Relaxed surfaces of Sr2PtO4 (I41/acd)

Miller indices refer to the conventional cell with roughly a = 5.5 Å, c = 25.9 Å. A slab's termination, or an adsorbate's site, needn't be the most stable one. Unless it was free, the lattice is the bulk crystal's, which may come from another functional.

A (001) slab (16 O, 4 Pt and 8 Sr atoms), relaxed in r2SCAN:
28
Lattice="5.4939 0 0 0 5.4939 0 0 0 26.0553" pbc="T T F"
O 0 1.373 7.692
O 2.747 4.12 7.692
Sr 2.747 1.373 7.815
Sr 0 4.12 7.815
O 1.742 0.369 9.744
O 3.752 2.378 9.744
O 1.005 3.115 9.744
O 4.489 5.125 9.744
Pt 0 1.373 9.757
Pt 2.747 4.12 9.757
Sr 2.747 1.373 11.731
Sr 0 4.12 11.731
O 0 1.373 11.846
O 2.747 4.12 11.846
O 2.747 1.373 14.209
O 0 4.12 14.209
Sr 0 1.373 14.325
Sr 2.747 4.12 14.325
O 4.489 0.369 16.312
Pt 2.747 1.373 16.299
O 1.005 2.378 16.312
O 3.752 3.115 16.312
Pt 0 4.12 16.299
O 1.742 5.125 16.312
Sr 0 1.373 18.24
Sr 2.747 4.12 18.24
O 2.747 1.373 18.363
O 0 4.12 18.363
